Relaxed structures from a DFT study of these cases:
- trimethylgallium adsorbed on a full inhibitor layer of aniline (bound by aniline + OH* → C6H6N* + H2O; 4.5 per nm²) on amorphous Al2O3 with 7.2 OH per nm²
- the reaction O-H* + GaMe3 → O-GaMe2* + CH4 (GaMe3 = trimethylgallium) at a full inhibitor layer of aniline (bound by aniline + OH* → C6H6N* + H2O; 4.5 per nm²) on amorphous Al2O3 with 7.2 OH per nm²
- the reaction [C6H6N]* + GaMe3 → Me* + [C6H6N]GaMe2 (GaMe3 = trimethylgallium) at a full inhibitor layer of aniline (bound by aniline + OH* → C6H6N* + H2O; 4.5 per nm²) on amorphous Al2O3 with 7.2 OH per nm²
- trimethylgallium adsorbed on a full inhibitor layer of aniline (bound by aniline + OH* → C6H6N* + H2O; 4.5 per nm²), less one molecule per cell, on amorphous Al2O3 with 7.2 OH per nm²
- the reaction O-H* + GaMe3 → O-GaMe2* + CH4 (GaMe3 = trimethylgallium) at a full inhibitor layer of aniline (bound by aniline + OH* → C6H6N* + H2O; 4.5 per nm²), less one molecule per cell, on amorphous Al2O3 with 7.2 OH per nm²
- the reaction [C6H6N]* + GaMe3 → Me* + [C6H6N]GaMe2 (GaMe3 = trimethylgallium) at a full inhibitor layer of aniline (bound by aniline + OH* → C6H6N* + H2O; 4.5 per nm²), less one molecule per cell, on amorphous Al2O3 with 7.2 OH per nm²

They can include metastable forms and reference structures, such as a clean host or a free molecule. Learned potentials proposed many of the starting structures, and made any amorphous part.

A slab (Al36C24H34N4O57), relaxed in r2SCAN+rVV10 with the first 52 atoms held:
155
Lattice="10.3634 0 0 -0.0736 10.699 0 0 0 30" pbc="T T F"
H 0.559 4.656 6
H 9.607 0.713 6.199
H 5.632 10.403 6.731
O 0.467 5.129 6.829
O 9.748 10.666 6.761
H 9.216 6.821 7.071
O 5.081 10.394 7.52
H 5.85 3.325 7.611
H 1.074 0.032 7.696
O 8.667 6.339 7.703
O 9.895 2.857 7.856
O 7.309 9.059 7.923
O 7.394 1.112 8.008
O 5.21 2.731 8.013
O 2.407 3.369 8.13
Al 9.449 4.684 8.081
Al 1.776 5.05 8.104
O 2.843 6.349 8.106
Al 8.641 10.293 8.097
O 1.708 0.529 8.281
Al 1.059 2.227 8.485
Al 5.694 1.061 8.626
O 7.882 4.029 8.639
O 9.609 8.793 8.656
Al 8.473 2.212 8.85
Al 5.698 9.097 8.78
Al 8.071 7.672 8.858
O 3.776 9.044 9.201
Al 3.864 3.176 9.336
O 0.419 4.942 9.326
O 9.387 0.712 9.424
Al 3.141 7.388 9.432
O 4.031 1.361 9.509
O 6.329 7.542 9.528
Al 2.936 10.63 9.5
O 5.972 10.427 9.972
Al 6.879 4.149 10.114
O 0.801 2.328 10.245
O 5.134 4.168 10.174
Al 10.305 8.272 10.16
O 1.593 7.613 10.329
O 9.011 7.104 10.36
O 7.605 2.534 10.503
O 2.728 4.054 10.619
Al 0.226 0.58 10.739
O 4.096 6.629 10.674
Al 0.954 4.024 10.781
O 1.936 10.629 10.955
O 7.274 5.504 11.122
Al 5.875 6.843 11.183
O 9.971 9.604 11.252
Al 4.009 4.947 11.604
Al 5.88 10.099 11.636
Al 8.89 5.921 11.702
O 10.073 4.554 11.956
Al 7.988 1.802 12.089
Al 2.007 7.29 12.087
O 9.708 1.303 12.215
O 6.375 8.447 12.21
O 2.477 5.653 12.55
O 4.388 10.537 12.489
O 6.874 0.518 12.606
O 5.248 5.952 12.611
O 0.312 7.468 12.695
Al 2.548 10.405 12.721
O 4.447 3.598 12.781
Al 10.096 9.157 12.904
O 7.546 3.105 13.139
O 2.761 8.54 13.091
O 2.283 1.45 13.292
O 8.648 5.949 13.498
O 0.871 10.255 13.558
Al 0.336 1.235 13.739
Al 5.971 3.398 13.731
Al 3.484 2.551 13.79
Al 9.747 4.373 13.835
Al 7.097 8.542 13.896
Al 5.376 0.253 14.009
O 8.839 8.627 13.975
Al 2.286 5.39 14.284
Al 5.155 6.171 14.313
O 0.232 2.896 14.374
O 5.063 1.933 14.464
O 0.593 5.543 14.537
Al 9.987 7.073 14.457
O 2.596 3.715 14.817
O 3.513 6.553 14.828
O 6.519 7.156 14.783
H 1.636 3.348 14.876
O 6.031 4.73 14.902
O 6.594 10 14.855
O 3.751 10.127 14.865
O 9.367 0.894 15.012
Al 2.881 8.342 14.965
Al 7.654 5.631 15.077
O 1.034 8.071 15.242
O 8.634 4.156 15.284
H 3.539 10.536 15.715
Al 8.032 0.051 15.823
H 6.745 2.122 15.781
Al 9.224 2.569 15.81
O 8.922 6.673 15.893
H 0.856 8.267 16.172
N 7.423 1.761 16.446
H 8.697 7.274 16.618
H 1.09 0.657 16.724
H 1.721 6.213 16.765
N 3.3 8.436 16.786
H 5.163 3.09 16.918
H 6.259 8.516 17.104
H 3.976 9.123 17.095
N 8.632 9.74 17.169
N 10.13 2.875 17.37
H 9.543 10.082 17.467
C 6.859 2.044 17.731
C 2.2 6.445 17.708
C 1.154 0.93 17.778
C 5.657 2.753 17.823
H 9.762 3.694 17.846
C 3.024 7.578 17.841
C 6.976 8.064 17.781
C 8.241 8.662 17.941
C 0.492 2.09 18.228
H 5.699 6.407 18.237
H 2.259 9.926 18.282
C 6.672 6.858 18.402
H 1.349 4.722 18.622
C 1.865 0.126 18.659
C 1.962 5.6 18.782
C 9.143 8.045 18.832
H 8.425 1.085 18.853
C 7.493 1.632 18.904
H 10.122 8.493 18.989
C 5.093 3.035 19.061
H 4.156 3.58 19.109
C 3.557 7.829 19.121
C 7.593 6.234 19.24
H 4.2 8.694 19.259
C 8.82 6.854 19.464
C 0.601 2.398 19.599
H 7.348 5.29 19.713
C 1.97 0.45 20.006
H 0.077 3.27 19.979
C 2.507 5.856 20.034
C 6.925 1.923 20.138
H 9.553 6.398 20.121
C 5.725 2.619 20.227
C 3.302 6.988 20.192
C 1.333 1.6 20.463
H 2.455 10.513 20.68
H 2.32 5.186 20.864
H 7.432 1.593 21.038
H 5.285 2.835 21.192
H 3.743 7.214 21.156
H 1.391 1.872 21.511

A slab (Al36C27GaH43N4O57), relaxed in r2SCAN+rVV10 with the first 52 atoms held:
168
Lattice="10.3634 0 0 -0.0736 10.699 0 0 0 30" pbc="T T F"
H 0.559 4.656 6
H 9.607 0.713 6.199
H 5.632 10.403 6.731
O 0.467 5.129 6.829
O 9.748 10.666 6.761
H 9.216 6.821 7.071
O 5.081 10.394 7.52
H 5.85 3.325 7.611
H 1.074 0.032 7.696
O 8.667 6.339 7.703
O 9.895 2.857 7.856
O 7.309 9.059 7.923
O 7.394 1.112 8.008
O 5.21 2.731 8.013
O 2.407 3.369 8.13
Al 9.449 4.684 8.081
Al 1.776 5.05 8.104
O 2.843 6.349 8.106
Al 8.641 10.293 8.097
O 1.708 0.529 8.281
Al 1.059 2.227 8.485
Al 5.694 1.061 8.626
O 7.882 4.029 8.639
O 9.609 8.793 8.656
Al 8.473 2.212 8.85
Al 5.698 9.097 8.78
Al 8.071 7.672 8.858
O 3.776 9.044 9.201
Al 3.864 3.176 9.336
O 0.419 4.942 9.326
O 9.387 0.712 9.424
Al 3.141 7.388 9.432
O 4.031 1.361 9.509
O 6.329 7.542 9.528
Al 2.936 10.63 9.5
O 5.972 10.427 9.972
Al 6.879 4.149 10.114
O 0.801 2.328 10.245
O 5.134 4.168 10.174
Al 10.305 8.272 10.16
O 1.593 7.613 10.329
O 9.011 7.104 10.36
O 7.605 2.534 10.503
O 2.728 4.054 10.619
Al 0.226 0.58 10.739
O 4.096 6.629 10.674
Al 0.954 4.024 10.781
O 1.936 10.629 10.955
O 7.274 5.504 11.122
Al 5.875 6.843 11.183
O 9.971 9.604 11.252
Al 4.009 4.947 11.604
Al 5.889 10.098 11.629
Al 8.886 5.922 11.717
O 10.089 4.564 11.973
Al 7.991 1.81 12.095
Al 1.997 7.282 12.075
O 9.707 1.304 12.23
O 6.391 8.453 12.213
O 2.458 5.643 12.544
O 4.395 10.566 12.454
O 6.88 0.518 12.601
O 5.255 5.954 12.604
Al 2.553 10.426 12.702
O 4.459 3.607 12.789
O 0.331 7.484 12.752
Al 10.103 9.165 12.909
O 2.773 8.558 13.01
O 7.554 3.095 13.166
O 2.287 1.464 13.284
O 8.648 5.945 13.5
O 0.873 10.273 13.553
Al 5.979 3.409 13.748
Al 0.316 1.244 13.772
Al 3.489 2.56 13.791
Al 9.753 4.41 13.865
Al 7.118 8.566 13.897
Al 5.391 0.268 13.97
O 8.863 8.682 14.027
Al 2.292 5.399 14.287
Al 5.186 6.183 14.302
O 0.215 2.908 14.413
O 5.067 1.934 14.472
O 0.606 5.572 14.612
Al 10.126 7.171 14.602
O 3.533 6.59 14.733
O 2.583 3.72 14.799
O 6.531 7.187 14.792
Al 2.877 8.329 14.845
O 6.581 10.018 14.849
O 3.759 10.09 14.797
H 1.618 3.346 14.853
O 6.055 4.752 14.897
O 9.343 0.898 15.078
Al 7.679 5.669 15.058
O 8.648 4.196 15.327
O 1.139 8.137 15.396
H 1.785 0.509 15.641
H 3.455 10.559 15.586
H 6.747 1.997 15.757
Al 9.181 2.585 15.891
O 8.89 6.777 15.928
Al 7.951 10.695 15.86
H 8.512 7.601 16.295
N 7.396 1.725 16.498
C 1.767 0.318 16.712
N 3.416 8.359 16.772
H 4.967 0.738 16.911
H 4.169 9.01 16.975
H 9.46 9.179 16.954
H 0.912 0.849 17.116
H 1.771 6.274 17.103
N 8.481 9.418 17.087
H 2.638 0.798 17.173
Ga 1.588 9.093 17.157
H 0.076 3.997 17.279
N 10.16 3.026 17.394
C 2.788 6.087 17.437
C 3.737 7.112 17.375
C 6.622 1.84 17.708
C 5.369 1.221 17.795
C 5.04 6.863 17.8
H 5.778 7.658 17.767
H 2.432 4.018 17.877
C 3.158 4.823 17.866
C 5.396 5.598 18.248
H 9.187 7.059 18.184
C 4.462 4.574 18.269
C 8.035 8.88 18.323
H 9.601 0.625 18.449
H 4.739 3.593 18.609
H 6.412 5.416 18.579
C -0.013 2.636 18.703
C 7.122 2.484 18.834
H 8.057 3.02 18.767
C 8.477 7.623 18.773
C 1.086 8.495 18.941
H 6.839 10.566 18.872
C 4.678 1.168 18.998
H 3.718 0.668 19.056
C 10.021 1.341 19.148
H 0.97 7.422 19.07
C 7.148 9.573 19.147
H 0.21 9.003 19.333
H 0.703 4.559 19.368
H 1.952 8.806 19.539
C 0.468 3.542 19.67
C 6.441 2.412 20.045
C 8.038 7.094 19.977
C 5.228 1.742 20.14
H 8.417 6.127 20.294
C 6.682 9.025 20.336
C 10.177 0.977 20.478
H 3.812 6.951 20.505
H 2.81 5.523 20.803
C 7.12 7.78 20.764
H 9.813 10.678 20.786
H 6.87 2.891 20.918
H 5.988 9.599 20.939
C 0.628 3.167 20.994
H 4.699 1.69 21.083
C 3.263 6.398 21.265
C 0.308 1.879 21.415
H 0.999 3.895 21.707
H 2.488 7.03 21.695
H 6.764 7.356 21.694
H 3.95 6.078 22.047
H 0.426 1.589 22.451

A slab (Al36C26GaH39N4O57), relaxed in r2SCAN+rVV10 with the first 52 atoms held:
163
Lattice="10.3634 0 0 -0.0736 10.699 0 0 0 30" pbc="T T F"
H 0.559 4.656 6
H 9.607 0.713 6.199
H 5.632 10.403 6.731
O 0.467 5.129 6.829
O 9.748 10.666 6.761
H 9.216 6.821 7.071
O 5.081 10.394 7.52
H 5.85 3.325 7.611
H 1.074 0.032 7.696
O 8.667 6.339 7.703
O 9.895 2.857 7.856
O 7.309 9.059 7.923
O 7.394 1.112 8.008
O 5.21 2.731 8.013
O 2.407 3.369 8.13
Al 9.449 4.684 8.081
Al 1.776 5.05 8.104
O 2.843 6.349 8.106
Al 8.641 10.293 8.097
O 1.708 0.529 8.281
Al 1.059 2.227 8.485
Al 5.694 1.061 8.626
O 7.882 4.029 8.639
O 9.609 8.793 8.656
Al 8.473 2.212 8.85
Al 5.698 9.097 8.78
Al 8.071 7.672 8.858
O 3.776 9.044 9.201
Al 3.864 3.176 9.336
O 0.419 4.942 9.326
O 9.387 0.712 9.424
Al 3.141 7.388 9.432
O 4.031 1.361 9.509
O 6.329 7.542 9.528
Al 2.936 10.63 9.5
O 5.972 10.427 9.972
Al 6.879 4.149 10.114
O 0.801 2.328 10.245
O 5.134 4.168 10.174
Al 10.305 8.272 10.16
O 1.593 7.613 10.329
O 9.011 7.104 10.36
O 7.605 2.534 10.503
O 2.728 4.054 10.619
Al 0.226 0.58 10.739
O 4.096 6.629 10.674
Al 0.954 4.024 10.781
O 1.936 10.629 10.955
O 7.274 5.504 11.122
Al 5.875 6.843 11.183
O 9.971 9.604 11.252
Al 4.009 4.947 11.604
Al 5.889 10.098 11.629
Al 8.886 5.922 11.717
O 10.089 4.564 11.973
Al 7.991 1.81 12.095
Al 1.997 7.282 12.075
O 9.708 1.304 12.23
O 6.391 8.453 12.214
O 2.458 5.643 12.543
O 4.395 10.566 12.454
O 6.88 0.518 12.601
O 5.256 5.953 12.604
Al 2.553 10.426 12.703
O 4.458 3.607 12.79
O 0.331 7.484 12.752
Al 10.102 9.166 12.909
O 2.774 8.558 13.01
O 7.553 3.096 13.166
O 2.288 1.464 13.285
O 8.647 5.945 13.5
O 0.872 10.273 13.554
Al 5.978 3.409 13.749
Al 0.315 1.245 13.771
Al 3.488 2.56 13.792
Al 9.753 4.41 13.864
Al 7.118 8.566 13.898
Al 5.39 0.268 13.971
O 8.863 8.683 14.027
Al 2.293 5.398 14.285
Al 5.186 6.183 14.302
O 0.216 2.909 14.412
O 5.067 1.934 14.473
O 0.606 5.572 14.611
Al 10.128 7.171 14.602
O 3.533 6.588 14.732
O 2.583 3.72 14.801
O 6.53 7.187 14.794
Al 2.88 8.327 14.846
O 6.581 10.018 14.848
O 3.759 10.09 14.798
H 1.617 3.346 14.851
O 6.055 4.752 14.899
O 9.34 0.901 15.075
Al 7.68 5.669 15.058
O 8.649 4.196 15.327
O 1.142 8.135 15.397
H 3.457 10.558 15.589
H 1.8 0.503 15.654
H 6.744 2 15.756
Al 8.024 -0.001 15.858
Al 9.18 2.586 15.89
O 8.89 6.778 15.927
H 8.51 7.601 16.293
N 7.395 1.729 16.496
C 1.759 0.308 16.725
N 3.426 8.352 16.767
H 4.972 0.73 16.922
H 9.462 9.177 16.93
H 1.796 6.25 17.047
H 4.177 9.006 16.971
H 0.885 0.823 17.107
N 8.487 9.42 17.082
H 2.611 0.8 17.209
Ga 1.594 9.081 17.163
H 0.084 3.988 17.282
N 10.16 3.019 17.394
C 2.799 6.077 17.425
C 3.74 7.112 17.389
C 6.624 1.844 17.709
C 5.378 1.215 17.804
H 2.442 4.014 17.884
C 3.16 4.825 17.895
C 5.025 6.882 17.875
H 5.758 7.683 17.861
H 9.175 7.052 18.169
C 8.064 8.896 18.332
H 9.581 0.62 18.444
C 4.445 4.597 18.366
C 5.37 5.629 18.365
C -0.013 2.623 18.701
H 4.714 3.625 18.738
H 6.371 5.464 18.745
C 7.129 2.493 18.83
H 8.057 3.037 18.755
C 8.498 7.635 18.777
C 1.11 8.451 18.94
H 6.915 10.607 18.905
C 4.699 1.152 19.013
H 0.941 7.382 19.035
H 3.744 0.642 19.078
C 10.011 1.33 19.143
C 7.216 9.611 19.178
H 0.727 4.535 19.369
H 0.267 8.989 19.366
H 2.003 8.698 19.527
C 0.482 3.52 19.668
C 6.461 2.409 20.048
C 8.094 7.125 20.001
C 5.256 1.725 20.152
H 8.468 6.155 20.314
C 6.785 9.082 20.389
C 10.172 0.959 20.47
C 7.22 7.835 20.814
H 9.799 10.661 20.776
H 6.894 2.887 20.919
C 0.651 3.137 20.989
H 6.123 9.674 21.01
H 4.737 1.662 21.1
C 0.32 1.851 21.407
H 1.037 3.858 21.701
H 6.893 7.428 21.763
H 0.445 1.555 22.441

A slab (Al36C27GaH43N4O57), relaxed in r2SCAN+rVV10 with the first 52 atoms held:
168
Lattice="10.3634 0 0 -0.0736 10.699 0 0 0 30" pbc="T T F"
H 0.559 4.656 6
H 9.607 0.713 6.199
H 5.632 10.403 6.731
O 0.467 5.129 6.829
O 9.748 10.666 6.761
H 9.216 6.821 7.071
O 5.081 10.394 7.52
H 5.85 3.325 7.611
H 1.074 0.032 7.696
O 8.667 6.339 7.703
O 9.895 2.857 7.856
O 7.309 9.059 7.923
O 7.394 1.112 8.008
O 5.21 2.731 8.013
O 2.407 3.369 8.13
Al 9.449 4.684 8.081
Al 1.776 5.05 8.104
O 2.843 6.349 8.106
Al 8.641 10.293 8.097
O 1.708 0.529 8.281
Al 1.059 2.227 8.485
Al 5.694 1.061 8.626
O 7.882 4.029 8.639
O 9.609 8.793 8.656
Al 8.473 2.212 8.85
Al 5.698 9.097 8.78
Al 8.071 7.672 8.858
O 3.776 9.044 9.201
Al 3.864 3.176 9.336
O 0.419 4.942 9.326
O 9.387 0.712 9.424
Al 3.141 7.388 9.432
O 4.031 1.361 9.509
O 6.329 7.542 9.528
Al 2.936 10.63 9.5
O 5.972 10.427 9.972
Al 6.879 4.149 10.114
O 0.801 2.328 10.245
O 5.134 4.168 10.174
Al 10.305 8.272 10.16
O 1.593 7.613 10.329
O 9.011 7.104 10.36
O 7.605 2.534 10.503
O 2.728 4.054 10.619
Al 0.226 0.58 10.739
O 4.096 6.629 10.674
Al 0.954 4.024 10.781
O 1.936 10.629 10.955
O 7.274 5.504 11.122
Al 5.875 6.843 11.183
O 9.971 9.604 11.252
Al 4.009 4.947 11.604
Al 5.882 10.13 11.642
Al 8.896 5.92 11.689
O 10.029 4.541 11.918
Al 8.031 1.818 12.091
Al 2.008 7.275 12.082
O 9.718 1.274 12.215
O 6.374 8.473 12.218
O 4.395 10.527 12.517
O 6.853 0.594 12.591
O 2.49 5.653 12.568
O 5.245 5.963 12.614
O 4.57 3.54 12.732
O 0.292 7.425 12.656
Al 2.549 10.413 12.692
Al 10.091 9.133 12.895
O 2.742 8.544 13.075
O 7.732 3.166 13.198
O 2.423 1.368 13.418
O 8.597 5.896 13.499
O 0.882 10.221 13.539
Al 6.066 3.383 13.723
Al 0.272 1.155 13.803
Al 3.553 2.591 13.837
Al 9.576 4.237 13.803
Al 7.084 8.569 13.902
O 8.825 8.555 13.923
Al 5.39 0.246 14.023
O 0.366 2.907 14.101
Al 2.25 5.341 14.306
Al 5.126 6.161 14.307
H 1.247 3.228 14.438
Al 9.979 6.994 14.382
O 5.172 1.94 14.522
O 0.517 5.445 14.502
O 2.735 3.769 14.799
O 6.469 7.192 14.814
O 6.663 10.056 14.85
O 6.071 4.743 14.891
O 3.496 6.571 14.855
Al 2.877 8.307 14.932
O 9.386 0.827 14.989
O 4.016 9.875 14.958
Al 7.638 5.727 15.071
O 1.026 7.963 15.188
O 8.636 4.214 15.423
Al 8.094 0.107 15.798
O 8.883 6.793 15.9
H 4.191 9.834 15.915
H 6.457 1.936 16.078
H 0.98 7.813 16.143
H 8.634 7.675 16.24
H 1.166 2.54 16.357
H 3.228 1.205 16.556
N 7.221 1.678 16.715
Al 8.363 3.279 16.847
H 0.42 5.292 16.799
N 3.02 8.477 16.87
H 4.59 6.279 16.972
N 8.667 9.527 16.979
H 9.678 9.635 17.003
C 1.351 1.951 17.244
H 2.484 9.278 17.196
C 2.513 1.207 17.372
H 6.575 4.858 17.431
H 4.887 2.739 17.483
H 6.146 8.852 17.545
C 0.611 5.564 17.836
C 4.043 6.492 17.879
C 3.213 7.626 17.94
C 6.62 1.593 18.029
C 7.472 4.666 18.043
H 0.468 6.635 17.968
H 1.638 5.312 18.104
C 8.215 8.931 18.149
N 9.607 2.736 18.19
H 7.866 5.69 18.169
C 0.425 1.961 18.281
C 5.416 2.242 18.291
C 6.854 8.647 18.345
C 2.77 0.486 18.534
H 3.612 10.617 18.638
H 8.224 0.454 18.894
H 8.954 2.354 18.88
H 4.838 4.792 18.878
H 7.065 4.36 19.009
Ga 9.78 4.603 18.99
C 4.182 5.645 18.967
C 7.301 0.984 19.085
H 10.164 8.828 19.051
C 2.582 7.868 19.18
C 9.107 8.618 19.188
H 1.937 8.732 19.266
C 0.681 1.245 19.453
C 1.853 0.516 19.577
C 4.91 2.288 19.584
C 6.406 8.141 19.556
H 5.348 7.96 19.695
H 3.971 2.797 19.764
C 3.531 5.886 20.172
H 10.324 1.27 20.265
C 2.735 7.024 20.267
C 6.789 1.028 20.375
C 8.654 8.092 20.388
H 1.982 10.671 20.493
C 5.594 1.688 20.634
C 7.296 7.863 20.589
C 9.254 4.48 20.855
H 8.624 3.604 21.023
H 3.663 5.221 21.017
H 8.693 5.369 21.143
H 7.326 0.527 21.172
H 2.219 7.255 21.194
H 9.37 7.872 21.174
H 10.138 4.408 21.491
H 6.933 7.466 21.53
H 5.194 1.728 21.64

A slab (Al36C19H31N3O57), relaxed in r2SCAN+rVV10 with the first 52 atoms held:
146
Lattice="10.3634 0 0 -0.0736 10.699 0 0 0 30" pbc="T T F"
H 0.559 4.656 6
H 9.607 0.713 6.199
H 5.632 10.403 6.731
O 0.467 5.129 6.829
O 9.748 10.666 6.761
H 9.216 6.821 7.071
O 5.081 10.394 7.52
H 5.85 3.325 7.611
H 1.074 0.032 7.696
O 8.667 6.339 7.703
O 9.895 2.857 7.856
O 7.309 9.059 7.923
O 7.394 1.112 8.008
O 5.21 2.731 8.013
O 2.407 3.369 8.13
Al 9.449 4.684 8.081
Al 1.776 5.05 8.104
O 2.843 6.349 8.106
Al 8.641 10.293 8.097
O 1.708 0.529 8.281
Al 1.059 2.227 8.485
Al 5.694 1.061 8.626
O 7.882 4.029 8.639
O 9.609 8.793 8.656
Al 8.473 2.212 8.85
Al 5.698 9.097 8.78
Al 8.071 7.672 8.858
O 3.776 9.044 9.201
Al 3.864 3.176 9.336
O 0.419 4.942 9.326
O 9.387 0.712 9.424
Al 3.141 7.388 9.432
O 4.031 1.361 9.509
O 6.329 7.542 9.528
Al 2.936 10.63 9.5
O 5.972 10.427 9.972
Al 6.879 4.149 10.114
O 0.801 2.328 10.245
O 5.134 4.168 10.174
Al 10.305 8.272 10.16
O 1.593 7.613 10.329
O 9.011 7.104 10.36
O 7.605 2.534 10.503
O 2.728 4.054 10.619
Al 0.226 0.58 10.739
O 4.096 6.629 10.674
Al 0.954 4.024 10.781
O 1.936 10.629 10.955
O 7.274 5.504 11.122
Al 5.875 6.843 11.183
O 9.971 9.604 11.252
Al 4.009 4.947 11.604
Al 5.876 10.101 11.632
Al 8.897 5.928 11.699
O 10.054 4.542 11.94
Al 8.01 1.809 12.083
Al 2 7.277 12.09
O 9.731 1.31 12.226
O 6.377 8.448 12.206
O 4.386 10.536 12.493
O 6.871 0.544 12.574
O 2.501 5.665 12.581
O 5.237 5.965 12.629
O 0.276 7.408 12.645
O 4.51 3.545 12.73
Al 2.548 10.402 12.679
Al 10.106 9.109 12.894
O 2.713 8.562 13.084
O 7.623 3.125 13.154
O 2.35 1.39 13.38
O 8.619 5.901 13.507
O 0.858 10.233 13.55
Al 0.375 1.207 13.743
Al 6.007 3.379 13.716
Al 3.519 2.583 13.838
Al 9.691 4.335 13.806
Al 7.093 8.512 13.89
O 8.838 8.575 13.95
Al 5.426 0.241 13.99
O 0.374 2.929 14.25
Al 2.289 5.369 14.326
Al 5.134 6.168 14.338
Al 9.96 7.008 14.436
O 5.126 1.916 14.474
O 0.563 5.491 14.517
H 1.285 3.256 14.592
O 2.704 3.765 14.805
O 6.512 7.148 14.812
O 6.702 10.021 14.798
O 6.045 4.716 14.898
O 3.5 6.615 14.899
O 4.102 9.844 14.92
O 9.405 0.994 15.016
Al 2.835 8.362 14.972
Al 7.649 5.603 15.092
O 0.976 8.004 15.164
O 8.661 4.102 15.326
Al 8.127 0.012 15.751
H 6.731 2.033 15.926
O 8.889 6.671 15.926
H 4.365 9.833 15.852
Al 9.15 2.551 16.044
H 0.818 8.181 16.1
H 8.615 7.462 16.416
N 7.44 1.646 16.55
N 2.859 8.762 16.837
H 2.057 6.187 17.003
N 8.69 9.544 16.997
H 4.878 2.138 17.083
H 6.079 8.977 17.066
H 2.998 9.734 17.09
H 0.958 3.21 17.199
H 9.664 9.673 17.248
C 0.063 2.662 17.512
C 6.806 1.548 17.833
H 0.397 1.686 17.88
C 5.435 1.795 17.95
C 1.99 6.748 17.927
C 6.636 8.605 17.92
C 2.386 8.098 17.959
C 8.016 8.844 18.005
H 10.008 3.199 18.369
H 4.909 7.719 18.817
H 8.59 0.966 18.875
C 5.978 7.884 18.906
C 7.527 1.152 18.957
H 1.247 5.065 19.006
C 1.543 6.105 19.074
C 8.713 8.32 19.101
C 4.794 1.616 19.169
H 3.732 1.823 19.245
H 9.786 8.472 19.172
C 2.298 8.763 19.199
H 2.615 9.801 19.258
C 6.677 7.377 19.996
C 8.048 7.599 20.08
C 6.874 0.962 20.167
C 5.507 1.184 20.28
C 1.475 6.772 20.29
C 1.861 8.109 20.339
H 6.16 6.814 20.763
H 8.615 7.2 20.914
H 7.443 0.625 21.026
H 5.005 1.027 21.226
H 1.132 6.262 21.181
H 1.819 8.653 21.277

A molecule (C8GaH12N), relaxed in r2SCAN+rVV10:
22
C8GaH12N
N -0.153 0.593 0.801
C 0.548 -0.587 0.597
C 1.167 -1.24 1.673
C 1.873 -2.418 1.484
C 1.983 -2.983 0.219
C 1.373 -2.343 -0.854
C 0.667 -1.164 -0.675
H -0.109 0.888 1.767
H 1.087 -0.81 2.667
H 2.341 -2.898 2.336
H 2.535 -3.903 0.072
H 1.45 -2.766 -1.85
H 0.207 -0.68 -1.527
Ga -1.167 1.686 -0.283
C -1.864 3.219 0.697
H -1.436 4.145 0.307
H -1.637 3.161 1.761
H -2.947 3.294 0.579
C -1.442 1.267 -2.163
H -0.496 1.291 -2.707
H -1.861 0.266 -2.278
H -2.121 1.983 -2.625
